Relaxed structures: amorphous Mo60Si40

A learned potential made each cell by melting and quenching, and DFT then relaxed it at 0 K.

A cell of the glass, with its volume free (Mo60Si40), relaxed in r2SCAN:
100
Lattice="11.3628 0 0 0 11.3628 0 0 0 11.3628" pbc="T T T"
Mo 9.969 3.461 0.541
Si 4.31 7.275 0.496
Si 7.69 4.087 0.635
Si 11.335 7.508 0.624
Mo 0.919 1.868 0.774
Si 0.138 10.541 0.771
Si 9.785 0.955 0.925
Si 4.839 9.785 0.895
Mo 8.995 6.306 0.957
Si 5.257 0.851 1.234
Mo 7.305 10.763 1.294
Mo 2.748 10.994 1.263
Si 2.854 3.757 1.385
Mo 5.514 3.368 1.47
Mo 2.007 6.361 1.576
Mo 6.464 8.034 1.75
Si 0.391 4.31 1.871
Si 6.934 5.654 2.262
Si 9.719 8.254 2.335
Mo 7.982 2.114 2.357
Mo 4.481 5.582 2.404
Mo 0.841 9.067 2.545
Mo 3.239 1.698 2.697
Mo 3.651 8.34 2.709
Si 1.018 0.376 2.914
Mo 9.827 10.717 2.922
Si 9.224 4.266 3.128
Mo 10.767 2.253 3.205
Mo 11.292 6.367 3.202
Si 5.543 10.048 3.173
Mo 7.851 9.178 3.748
Mo 5.558 1.341 3.805
Mo 1.904 4.066 3.763
Si 7.791 0.374 4.023
Mo 8.499 6.579 3.967
Si 4.253 3.497 4.128
Mo 3.155 10.681 4.06
Mo 6.62 4.17 4.179
Si 3.009 6.251 4.359
Mo 5.865 7.08 4.357
Mo 1.658 8.269 4.846
Mo 10.187 8.386 4.975
Mo 0.187 10.635 4.955
Mo 10.929 3.974 5.205
Mo 1.693 1.559 5.261
Si 4.046 8.604 5.303
Mo 8.307 2.662 5.383
Mo 6.105 10.128 5.545
Si 0.437 6.234 5.71
Si 4.299 0.671 5.848
Si 10.526 1.477 5.842
Si 4.863 5.427 5.935
Mo 8.981 10.852 5.914
Si 7.632 8.086 6.023
Mo 2.587 4.126 6.282
Mo 5.311 2.943 6.411
Mo 7.36 5.449 6.462
Si 2.157 10.414 6.464
Si 6.883 0.883 6.575
Mo 2.797 6.783 6.98
Mo 9.484 6.792 7.142
Si 0.672 2.748 7.305
Si 9.406 4.058 7.255
Mo 5.295 7.802 7.297
Mo 0.656 8.29 7.294
Mo 0.236 0.124 7.814
Si 9.964 9.548 7.783
Si 4.885 10.363 7.753
Mo 2.967 1.1 7.899
Mo 0.12 5.183 8.029
Mo 7.354 2.963 8.136
Mo 7.569 9.479 8.159
Mo 8.818 0.789 8.35
Mo 5.455 5.223 8.426
Mo 2.791 9.313 8.62
Si 4.17 3.093 8.665
Si 2.557 4.944 8.681
Si 7.272 7.077 8.82
Mo 5.794 1.044 8.944
Mo 10.377 2.733 9.423
Si 3.942 7.117 9.38
Si 1.465 2.207 9.494
Mo 8.343 4.882 9.606
Mo 9.877 7.663 9.628
Si 0.412 9.197 9.65
Mo 1.439 6.86 9.91
Si 3.955 10.979 10.136
Mo 5.561 8.93 10.153
Si 7.257 10.888 10.182
Mo 1.463 11.318 10.228
Si 5.977 3.387 10.312
Mo 9.778 10.676 10.26
Si 10.616 5.451 10.496
Mo 7.939 1.828 10.824
Mo 1.303 4.206 10.802
Mo 3.951 4.947 10.8
Mo 3.653 1.975 10.935
Mo 6.356 6.095 11.052
Si 8.089 8.6 11.169
Mo 2.436 8.81 11.34

A cell of the glass, with its volume free (Mo60Si40), relaxed in r2SCAN:
100
Lattice="11.3681 0 0 0 11.3681 0 0 0 11.3681" pbc="T T T"
Mo 10.237 0.053 0.114
Si 5.706 0.964 0.219
Si 1.726 3.706 0.231
Mo 0.897 9.495 0.595
Mo 5.696 9.613 0.573
Si 8.183 9.906 0.552
Mo 4.576 3.919 0.845
Si 3.183 5.939 1.04
Mo 3.435 11.102 1.006
Si 6.709 5.174 1.093
Mo 0.758 6.418 1.222
Mo 9.883 8.412 1.204
Si 8.455 3.436 1.472
Mo 10.958 4.014 1.528
Mo 7.8 0.933 1.671
Mo 3.099 8.463 1.756
Mo 7.4 7.5 1.911
Mo 1.331 1.238 2.069
Si 10.243 1.64 2.18
Si 9.783 6.148 2.24
Si 5.569 0.126 2.533
Si 3.804 2.153 2.539
Mo 2.303 4.167 2.665
Mo 10.301 10.545 2.763
Mo 6.29 3.13 2.851
Si 1.448 10.2 2.939
Mo 4.933 6.029 3.007
Si 5.311 8.596 2.959
Mo 7.56 10.012 3.01
Mo 0.372 7.967 3.314
Si 2.432 6.51 3.425
Mo 7.803 5.232 3.459
Si 9.221 8.228 3.711
Si 0.339 3.05 3.76
Mo 3.476 11.214 3.759
Mo 9.183 2.93 4.037
Si 7.443 1.019 4.387
Mo 10.954 5.44 4.355
Mo 3.137 8.682 4.587
Mo 11.138 0.793 4.691
Mo 4.314 3.779 4.818
Mo 7.073 7.768 4.841
Mo 2.414 1.957 4.887
Mo 5.845 10.319 4.891
Si 11.007 9.606 4.953
Si 1.855 4.731 5.119
Si 4.996 1.36 5.263
Si 6.104 5.467 5.299
Mo 8.747 10.408 5.451
Si 1.74 10.597 5.637
Si 1.142 7.257 5.705
Mo 8.742 5.156 5.79
Mo 6.774 3.04 5.871
Mo 3.764 6.339 5.91
Mo 9.907 7.645 6.038
Mo 9.119 1.711 6.296
Mo 0.047 3.261 6.364
Si 4.982 8.563 6.403
Mo 3.877 10.891 6.739
Si 2.585 3.498 6.959
Mo 6.58 0.242 7.083
Si 1.412 1.125 7.144
Si 10.724 5.418 7.297
Mo 11.199 10.313 7.279
Mo 6.51 6.885 7.471
Mo 2.48 8.656 7.52
Mo 7.803 9.075 7.457
Mo 4.99 4.657 7.628
Mo 4.324 2.112 7.699
Mo 1.947 5.638 7.792
Si 7.708 4.612 7.964
Si 8.916 11.21 7.959
Mo 0.135 7.578 8.151
Si 10.032 3.134 8.478
Mo 7.39 2.296 8.579
Si 4.132 6.929 8.627
Mo 8.947 6.679 8.738
Mo 5.157 9.308 8.79
Mo 10.928 0.844 9.064
Mo 1.444 2.814 9.118
Mo 2.598 11.246 9.082
Si 5.089 0.396 9.266
Si 0.914 9.501 9.46
Mo 9.685 9.415 9.741
Si 5.406 3.172 9.82
Si 7.154 8.252 9.849
Mo 3.375 4.767 9.862
Mo 0.084 5.035 9.904
Mo 6.345 5.491 9.894
Mo 7.366 11.054 9.954
Mo 2.15 7.135 10.37
Mo 8.874 4.277 10.469
Si 10.945 7.404 10.583
Si 3.421 9.248 10.606
Mo 3.508 1.924 10.832
Si 8.434 1.859 10.79
Si 10.8 2.63 10.88
Si 1.265 0.652 11.017
Si 8.529 6.6 11.211
Mo 5.08 7.145 11.306

A cell of the glass, with its volume free (Mo60Si40), relaxed in r2SCAN:
100
Lattice="11.3808 0 0 0 11.3808 0 0 0 11.3808" pbc="T T T"
Mo 2.971 1.089 0.004
Si 0.123 1.781 0.029
Si 4.103 3.381 0.048
Mo 8.603 2.184 0.107
Mo 6.999 8.114 0.167
Mo 5.257 5.833 0.271
Si 10.045 11.167 0.324
Si 9.374 8.8 0.475
Si 10.545 4.157 0.713
Mo 4.39 9.809 0.706
Si 0.558 8.209 0.806
Si 6.498 3.62 0.889
Mo 1.104 10.873 1.191
Mo 7.625 10.853 1.167
Si 3.203 7.436 1.395
Mo 1.062 5.785 1.695
Si 7.328 6.208 1.831
Mo 1.57 2.647 1.857
Mo 9.838 6.792 1.91
Mo 3.506 4.911 2.054
Mo 10.153 1.402 2.252
Mo 4.543 2.256 2.269
Mo 8.483 4.031 2.305
Si 3.15 0.322 2.409
Si 5.622 10.866 2.614
Mo 10.267 9.944 2.712
Mo 6.993 1.818 2.804
Mo 7.698 8.699 2.785
Mo 5.375 7.449 2.93
Mo 5.804 4.623 3.121
Mo 0.92 8.402 3.177
Mo 3.401 9.295 3.223
Mo 10.7 4.229 3.263
Si 8.331 11.305 3.583
Si 1.716 4.369 3.752
Si 2.756 6.877 3.803
Mo 1.292 11.286 3.906
Si 0.393 2.132 4.039
Si 9.918 7.886 4.116
Si 9.056 2.424 4.344
Mo 2.878 2.344 4.437
Mo 8.135 6.24 4.474
Si 5.326 2.487 4.696
Mo 0.195 6.118 4.681
Si 6.055 9.384 4.681
Mo 4.419 0.04 4.751
Si 5.592 6.134 5.141
Mo 7.273 3.907 5.208
Si 11.262 9.62 5.188
Mo 10.253 0.468 5.254
Mo 8.538 9.547 5.306
Mo 7.197 0.954 5.574
Mo 2.941 5.356 5.631
Si 2.51 10.025 5.705
Mo 4.203 8.124 5.836
Si 9.785 4.671 5.904
Mo 0.575 3.368 6.093
Mo 1.289 7.811 6.215
Mo 9.798 7.164 6.605
Si 3.388 3.207 6.704
Mo 2.33 0.832 6.884
Mo 6.821 7.4 6.937
Mo 9.085 2.473 6.984
Si 4.895 0.836 7.117
Mo 6.34 10.203 7.113
Si 11.266 1.309 7.411
Si 6.344 2.934 7.353
Mo 5.027 5.101 7.429
Si 8.678 11.349 7.359
Mo 7.839 5.144 7.611
Mo 0.922 5.436 7.617
Mo 10.824 9.965 7.6
Si 8.462 8.975 7.696
Si 3.052 6.816 7.853
Si 4.731 8.743 8.212
Mo 2.18 9.322 8.155
Si 1.616 2.934 8.394
Si 10.035 5.53 8.549
Si 0.179 7.647 8.516
Mo 6.874 1.125 8.962
Mo 3.966 2.382 9.017
Si 8.367 3.202 9.209
Mo 4.168 11.116 9.248
Mo 1.255 0.597 9.428
Mo 9.838 0.974 9.408
Si 6.547 6.498 9.4
Mo 8.934 7.484 9.524
Mo 10.847 3.5 9.614
Si 3.733 5.129 9.583
Mo 6.092 3.936 9.802
Mo 8.563 10.178 9.792
Mo 11.298 9.446 10.188
Mo 2.34 7.12 10.391
Si 4.758 7.993 10.41
Si 6.215 10.279 10.372
Si 2.394 9.913 10.61
Mo 11.119 6.269 10.669
Mo 1.726 3.976 10.826
Mo 8.365 5.199 10.98
Mo 5.796 1.304 11.363

A cell of the glass, with its volume free (Mo60Si40), relaxed in r2SCAN:
100
Lattice="11.3603 0 0 0 11.3603 0 0 0 11.3603" pbc="T T T"
Mo 2.362 10.969 0.027
Mo 10.581 3.761 0.16
Mo 4.526 8.42 0.154
Si 2.521 2.147 0.293
Mo 6.46 10.094 0.396
Mo 0.642 6.124 0.572
Mo 7.789 4.205 0.741
Mo 7.336 1.344 0.9
Si 9.81 1.224 0.961
Mo 5.165 5.901 1.122
Mo 8.714 8.443 1.117
Mo 10.965 10.372 1.345
Mo 5.25 3.201 1.528
Mo 2.079 8.513 1.5
Mo 2.586 4.267 1.603
Si 7.403 6.538 1.772
Si 4.302 10.347 1.789
Si 10.989 7.948 2.005
Si 8.361 10.734 2.003
Mo 0.698 1.636 2.103
Mo 9.672 5.772 2.431
Si 0.244 4.155 2.474
Mo 3.478 1.245 2.576
Mo 9.382 3.043 2.571
Si 1.818 10.756 2.628
Si 4.032 7.564 2.729
Mo 6.361 8.723 2.72
Si 7.105 2.231 3.187
Mo 1.282 6.321 3.23
Mo 6.852 4.771 3.498
Mo 6.245 11.125 3.501
Mo 3.917 5.222 3.689
Si 10.865 11.27 3.65
Si 4.784 2.909 3.944
Mo 9.196 9.304 3.891
Mo 0.698 9.035 4.041
Mo 1.884 3.096 4.112
Si 7.864 7.02 4.2
Mo 3.698 9.772 4.242
Si 10.48 7.054 4.365
Si 10.885 2.037 4.663
Si 8.581 3.362 4.824
Mo 10.822 4.566 4.884
Si 2.724 7.566 4.937
Mo 1.774 0.532 5.014
Si 4.374 0.774 4.959
Mo 5.282 7.697 5.059
Si 2.004 5.113 5.323
Si 8.037 11.243 5.303
Si 5.487 4.755 5.565
Mo 6.579 2.14 5.749
Mo 7.462 8.718 6.046
Si 1.668 9.651 6.139
Mo 10.584 11.021 6.139
Mo 3.651 2.941 6.213
Si 9.986 8.535 6.18
Mo 7.857 5.336 6.281
Mo 0.654 6.935 6.34
Mo 5.676 10.558 6.516
Mo 3.726 6.058 6.715
Si 0.894 1.786 6.919
Mo 9.713 2.643 6.939
Si 3.547 0.309 7.139
Si 10.156 5.18 7.245
Mo 1.134 4.195 7.456
Si 6.141 7.051 7.471
Mo 3.627 8.84 7.464
Mo 7.969 0.29 7.736
Si 7.495 2.742 7.997
Mo 5.8 4.484 7.967
Mo 0.213 8.661 8.118
Mo 8.868 7.181 8.213
Si 9.17 9.61 8.331
Mo 1.515 10.984 8.253
Mo 5.178 1.759 8.4
Si 3.4 4.212 8.368
Si 10.401 0.615 8.496
Si 2.078 6.649 8.451
Mo 6.646 9.155 8.917
Mo 2.575 1.865 9.047
Si 10.83 3.35 9.046
Mo 8.527 4.644 9.309
Mo 11.219 5.937 9.403
Mo 4.481 6.879 9.374
Mo 4.285 10.311 9.426
Si 6.643 0.256 9.811
Mo 8.855 2.079 10.072
Mo 2.068 8.485 10.113
Si 0.228 10.263 10.244
Si 1.548 4.069 10.262
Si 6.229 5.224 10.288
Si 6.408 2.792 10.383
Mo 10.29 8.272 10.405
Mo 0.269 1.331 10.605
Mo 4.129 3.859 10.59
Mo 7.306 7.383 10.568
Mo 8.983 10.75 10.599
Mo 4.705 0.97 11.285
Si 9.404 6.063 11.261
Si 3 6.281 11.296

A cell of the glass, with its volume free (Mo60Si40), relaxed in r2SCAN:
100
Lattice="11.3703 0 0 0 11.3703 0 0 0 11.3703" pbc="T T T"
Mo 5.866 10.327 0.203
Si 4.106 3.075 0.295
Mo 1.775 3.897 0.638
Si 8.346 2.892 0.726
Mo 4.369 5.748 0.732
Mo 11.282 6.063 0.692
Mo 8.189 5.395 0.825
Mo 3.307 10.172 1.382
Si 4.73 1.086 1.58
Mo 9.837 1.094 1.646
Mo 6.101 3.703 1.746
Si 4.973 8.059 1.725
Mo 8.024 9.853 1.707
Mo 2.219 1.444 1.787
Si 1.699 8.209 1.823
Mo 10.649 3.502 1.886
Mo 0.547 10.602 1.866
Si 8.097 7.499 1.995
Mo 10.547 8.508 1.992
Mo 7.119 1.087 2.191
Si 2.283 5.713 2.165
Si 6.275 6.047 2.523
Si 9.778 5.91 2.839
Si 5.647 10.283 2.763
Mo 3.795 3.588 2.858
Si 1.334 3.399 3.228
Mo 8.307 3.834 3.3
Si 9.889 10.518 3.498
Mo 0.635 6.77 3.654
Mo 3.618 8.947 3.719
Si 2.251 11.114 3.805
Mo 4.023 6.369 3.852
Mo 6.467 8.141 3.902
Mo 0.128 1.076 4.022
Mo 4.506 0.773 4.107
Si 6.334 2.466 4.193
Mo 9.071 1.574 4.395
Mo 9.204 8.24 4.39
Mo 7.554 10.828 4.365
Mo 0.631 9.308 4.564
Mo 10.743 3.857 4.732
Mo 6.244 4.988 4.82
Mo 2.002 5.051 5.097
Mo 2.133 2.016 5.261
Si 4.153 3.495 5.258
Mo 9.063 5.685 5.287
Si 5.483 10.152 5.483
Si 2.36 7.63 5.643
Si 11.177 7.088 5.982
Si 7.423 7.251 6.007
Si 8.237 3.395 6.084
Mo 9.942 10.575 6.097
Mo 3.15 10.184 6.181
Mo 5.027 7.852 6.3
Si 0.913 11.351 6.324
Si 7.695 0.873 6.473
Si 4.364 5.532 6.567
Mo 5.838 2.575 6.73
Mo 10.417 1.942 6.84
Si 0.569 4.031 6.92
Mo 7.568 9.647 6.907
Si 4.474 0.531 7.431
Mo 0.773 8.986 7.397
Mo 6.931 5.279 7.525
Mo 2.992 3.797 7.583
Si 1.44 1.907 7.717
Mo 9.374 7.358 7.752
Mo 1.391 6.33 7.868
Mo 9.617 4.491 7.969
Si 3.04 8.231 8.038
Si 6.69 7.654 8.372
Si 9.033 11.353 8.356
Mo 5.099 9.649 8.566
Mo 2.505 10.607 8.72
Mo 6.623 0.514 8.803
Si 7.368 3.121 8.784
Mo 0.083 0.128 8.896
Si 4.796 2.61 9.006
Mo 4.468 6.494 9.01
Si 10.332 9.203 9.049
Mo 0.586 4.018 9.511
Si 11.027 6.509 9.569
Si 8.146 5.951 9.672
Mo 7.866 9.441 9.718
Mo 9.356 1.992 9.883
Si 3.239 4.546 9.905
Mo 2.353 2.048 9.953
Mo 4.171 0.448 10.385
Mo 5.952 4.681 10.399
Si 9.764 4.398 10.581
Si 3.808 8.688 10.593
Mo 1.02 8.805 10.712
Mo 2.067 6.525 10.776
Mo 6.313 2 10.973
Mo 6.413 7.676 10.953
Si 1.628 11.242 11.037
Mo 9.419 7.838 11.056
Si 8.037 0.249 11.188
Si 0.142 1.873 11.206
Mo 10.271 10.608 11.156

A cell of the glass, with its volume free (Mo60Si40), relaxed in r2SCAN:
100
Lattice="11.3634 0 0 0 11.3634 0 0 0 11.3634" pbc="T T T"
Mo 6.196 5.913 0
Mo 3.214 9.756 0.239
Mo 11.217 2.962 0.322
Si 4.678 0.66 0.372
Mo 9.351 5.185 0.391
Si 0.775 8.686 0.371
Mo 0.434 11.203 0.396
Si 3.831 5.408 0.481
Si 0.624 5.438 0.558
Si 7.06 4.093 1.407
Mo 2.4 7.237 1.473
Si 10.082 9.394 1.534
Si 7.671 10.415 1.463
Mo 8.147 7.755 1.611
Mo 6.75 1.586 1.699
Mo 2.456 3.811 1.772
Si 2.755 0.209 1.887
Mo 10.929 7.135 2.121
Mo 5.42 8.152 2.093
Mo 9.835 0.427 2.216
Mo 9.173 2.968 2.293
Si 4.811 2.996 2.354
Mo 5.226 10.694 2.411
Mo 1.009 9.762 2.546
Mo 0.805 1.7 2.654
Si 5.784 5.708 2.689
Si 8.72 5.528 2.775
Mo 11.147 4.684 2.98
Si 3.335 8.948 3.214
Si 2.437 5.663 3.329
Si 7.295 9.229 3.569
Si 3.008 2.225 3.729
Mo 7.641 0.318 3.887
Mo 6.944 3.685 3.882
Mo 9.764 9.193 3.998
Mo 5.266 1.41 4.322
Mo 7.307 6.844 4.33
Mo 1.142 7.535 4.267
Mo 2.962 11.211 4.341
Si 10.483 2.463 4.435
Mo 4.225 4.353 4.43
Si 10.06 6.763 4.524
Mo 4.477 7.015 4.563
Mo 1.458 3.791 4.863
Mo 5.315 9.866 4.916
Si 0.77 10.036 4.908
Mo 9.061 4.399 5.098
Si 1.07 1.284 5.182
Mo 10.205 0.136 5.487
Si 2.567 5.951 5.708
Si 8.36 1.805 5.782
Mo 2.814 8.762 5.929
Si 5.477 3.124 6.182
Mo 0.114 5.624 6.244
Mo 8.077 10.23 6.32
Mo 3.135 2.032 6.398
Si 6.433 8.187 6.396
Mo 10.913 8.611 6.505
Mo 6.27 5.547 6.559
Mo 8.651 6.932 6.666
Mo 6.146 0.741 6.78
Si 3.972 10.85 6.814
Mo 11.26 2.641 7.109
Si 4.203 7.069 7.138
Mo 1.404 11.065 7.134
Mo 7.64 3.418 7.518
Si 9.761 4.644 7.543
Si 1.911 4.2 7.576
Mo 1.678 7.11 7.764
Si 10.247 10.606 7.844
Mo 8.603 0.976 8.439
Si 10.519 7.056 8.375
Si 6.243 10.03 8.385
Mo 8.557 8.811 8.525
Si 1.899 1.784 8.586
Mo 4.008 3.061 8.66
Mo 6.053 7.376 8.775
Mo 3.649 8.969 8.797
Si 6.245 2.035 9.013
Si 6.104 4.654 9.155
Mo 8.44 5.73 9.218
Mo 4.442 0.267 9.253
Mo 3.682 5.639 9.254
Mo 0.351 9.181 9.314
Si 9.996 3.078 9.407
Mo 0.226 5.074 9.397
Mo 11.213 0.786 9.476
Si 2.095 10.875 9.653
Si 1.739 7.076 10.289
Si 2.222 3.923 10.538
Mo 7.81 3.168 10.617
Si 7.8 7.694 10.612
Mo 6.972 0.39 10.666
Mo 10.196 7.407 10.818
Mo 9.219 10.182 10.773
Mo 5.964 9.392 10.933
Si 4.262 7.577 10.967
Mo 2.437 1.563 11.103
Mo 4.972 3.222 11.135
Si 9.361 1.295 11.22
